Relaxed crystal structures

TiFe5Si2 (I41/amd), relaxed in PBE:
{"group": "I4_1/amd", "origin": 1, "cell": {"a": 5.639, "c": 11.267}, "sites": [["Fe", "4a", 0, 0, 0], ["Ti", "4b", 0, 0, 0.5], ["Si", "8e", 0, 0, 0.2521], ["Fe", "16f", 0.2424, 0.25, 0.125]]}
